Relaxed structures from a DFT study of atomic C adsorbed on Al/Rh-terminated RhAl(110)

They can include metastable forms and reference structures, such as a clean host or a free molecule. Learned potentials proposed many of the starting structures, and made any amorphous part.

A slab (Al32CRh32), relaxed in rev-vdW-DF2 with the first 32 atoms held:
65
Lattice="10.3569 0 0 -3.4523 9.7646 0 0 0 20" pbc="T T F"
Rh 0.863 1.221 6
Al 3.452 1.221 6
Rh 6.042 1.221 6
Al 8.631 1.221 6
Al 0 3.662 6
Rh 2.589 3.662 6
Al 5.178 3.662 6
Rh 7.768 3.662 6
Rh -0.863 6.103 6
Al 1.726 6.103 6
Rh 4.315 6.103 6
Al 6.905 6.103 6
Al -1.726 8.544 6
Rh 0.863 8.544 6
Al 3.452 8.544 6
Rh 6.042 8.544 6
Al 0 0 8.114
Rh 2.589 0 8.114
Al 5.178 0 8.114
Rh 7.768 0 8.114
Rh -0.863 2.441 8.114
Al 1.726 2.441 8.114
Rh 4.315 2.441 8.114
Al 6.905 2.441 8.114
Al -1.726 4.882 8.114
Rh 0.863 4.882 8.114
Al 3.452 4.882 8.114
Rh 6.042 4.882 8.114
Rh -2.589 7.324 8.114
Al 0 7.324 8.114
Rh 2.589 7.324 8.114
Al 5.179 7.324 8.114
Rh 0.862 1.22 10.185
Al 3.452 1.22 10.241
Rh 6.041 1.22 10.185
Al -0.027 3.623 10.204
Rh 2.553 3.685 10.226
Al 5.179 3.661 10.244
Rh 7.767 3.66 10.185
Rh -0.83 6.077 10.226
Al 1.726 6.103 10.201
Rh 4.28 6.127 10.227
Al 6.904 6.103 10.241
Al -1.727 8.544 10.243
Rh 0.898 8.519 10.226
Rh 6.04 8.543 10.185
Al 3.479 8.582 10.204
Al 8.63 1.22 10.262
Rh 2.583 0.013 12.245
Rh 4.322 2.429 12.245
Rh 6.056 4.88 12.245
Rh 7.753 7.326 12.245
Rh -0.842 2.47 12.251
Rh 4.294 9.736 12.252
Rh 0.887 4.915 12.355
Rh 2.566 7.294 12.357
Al 5.164 0.029 12.466
Al 10.348 0.007 12.457
Al 1.741 2.414 12.466
Al 6.914 2.435 12.457
Al 3.565 4.803 12.461
Al 8.601 4.887 12.466
Al 5.209 7.32 12.466
Al -0.113 7.403 12.461
C 1.723 6.105 13.503

A slab (Al32CRh32), relaxed in rev-vdW-DF2 with the first 32 atoms held:
65
Lattice="10.3569 0 0 -3.4523 9.7646 0 0 0 20" pbc="T T F"
Rh 0.863 1.221 6
Al 3.452 1.221 6
Rh 6.042 1.221 6
Al 8.631 1.221 6
Al 0 3.662 6
Rh 2.589 3.662 6
Al 5.178 3.662 6
Rh 7.768 3.662 6
Rh -0.863 6.103 6
Al 1.726 6.103 6
Rh 4.315 6.103 6
Al 6.905 6.103 6
Al -1.726 8.544 6
Rh 0.863 8.544 6
Al 3.452 8.544 6
Rh 6.042 8.544 6
Al 0 0 8.114
Rh 2.589 0 8.114
Al 5.178 0 8.114
Rh 7.768 0 8.114
Rh -0.863 2.441 8.114
Al 1.726 2.441 8.114
Rh 4.315 2.441 8.114
Al 6.905 2.441 8.114
Al -1.726 4.882 8.114
Rh 0.863 4.882 8.114
Al 3.452 4.882 8.114
Rh 6.042 4.882 8.114
Rh -2.589 7.324 8.114
Al 0 7.324 8.114
Rh 2.589 7.324 8.114
Al 5.179 7.324 8.114
Rh 0.829 1.245 10.209
Al 3.436 1.214 10.23
Rh 6.03 1.205 10.193
Rh 2.589 3.662 10.182
Rh 7.768 3.662 10.189
Rh -0.852 6.119 10.193
Al 1.742 6.11 10.23
Rh 4.349 6.079 10.209
Rh 0.863 8.544 10.181
Al 3.451 8.527 10.23
Rh 6.042 8.544 10.182
Al -1.725 8.561 10.23
Al 8.609 1.22 10.258
Al 5.186 3.641 10.258
Al -0.007 3.682 10.258
Al 6.926 6.103 10.258
Rh 2.555 0.024 12.238
Rh 4.238 2.414 12.24
Rh 0.941 4.91 12.239
Rh 2.624 7.299 12.238
Rh -2.59 7.406 12.24
Rh 4.316 9.682 12.24
Rh 9.406 2.503 12.261
Rh 6.13 4.82 12.261
Al 10.331 0.06 12.45
Al 1.661 2.446 12.45
Al 3.517 4.878 12.45
Al 5.205 7.264 12.45
Al 0.056 7.403 12.45
Al 1.67 9.685 12.45
Al 6.679 2.122 12.556
Al -1.5 5.202 12.556
C 7.768 3.662 12.873

A slab (Al32CRh32), relaxed in rev-vdW-DF2 with the first 32 atoms held:
65
Lattice="10.3569 0 0 -3.4523 9.7646 0 0 0 20" pbc="T T F"
Rh 0.863 1.221 6
Al 3.452 1.221 6
Rh 6.042 1.221 6
Al 8.631 1.221 6
Al 0 3.662 6
Rh 2.589 3.662 6
Al 5.178 3.662 6
Rh 7.768 3.662 6
Rh -0.863 6.103 6
Al 1.726 6.103 6
Rh 4.315 6.103 6
Al 6.905 6.103 6
Al -1.726 8.544 6
Rh 0.863 8.544 6
Al 3.452 8.544 6
Rh 6.042 8.544 6
Al 0 0 8.114
Rh 2.589 0 8.114
Al 5.178 0 8.114
Rh 7.768 0 8.114
Rh -0.863 2.441 8.114
Al 1.726 2.441 8.114
Rh 4.315 2.441 8.114
Al 6.905 2.441 8.114
Al -1.726 4.882 8.114
Rh 0.863 4.882 8.114
Al 3.452 4.882 8.114
Rh 6.042 4.882 8.114
Rh -2.589 7.324 8.114
Al 0 7.324 8.114
Rh 2.589 7.324 8.114
Al 5.179 7.324 8.114
Rh 0.863 1.22 10.181
Al 3.451 1.203 10.23
Rh 6.042 1.22 10.182
Al 8.632 1.238 10.229
Rh 2.578 3.646 10.193
Al -0.016 3.655 10.229
Rh 7.734 3.686 10.209
Rh -0.863 6.103 10.182
Rh 4.315 6.103 10.191
Rh 0.897 8.52 10.21
Al -1.71 8.551 10.23
Rh 6.053 8.56 10.193
Al 5.157 3.662 10.258
Al 1.733 6.082 10.258
Al 6.897 6.124 10.258
Al 3.474 8.544 10.258
Rh 7.767 0.083 12.239
Rh 4.316 2.359 12.239
Rh 9.46 2.466 12.238
Rh 0.786 4.855 12.239
Rh -2.512 7.351 12.24
Rh -0.828 9.74 12.238
Rh 5.955 4.943 12.26
Rh 2.677 7.262 12.261
Al 0.056 0.079 12.45
Al 1.67 2.362 12.449
Al 6.878 2.501 12.451
Al 8.566 4.887 12.45
Al 0.064 7.319 12.451
Al 1.752 9.705 12.451
Al 3.227 4.563 12.555
Al 5.404 7.644 12.556
C 4.316 6.102 12.87
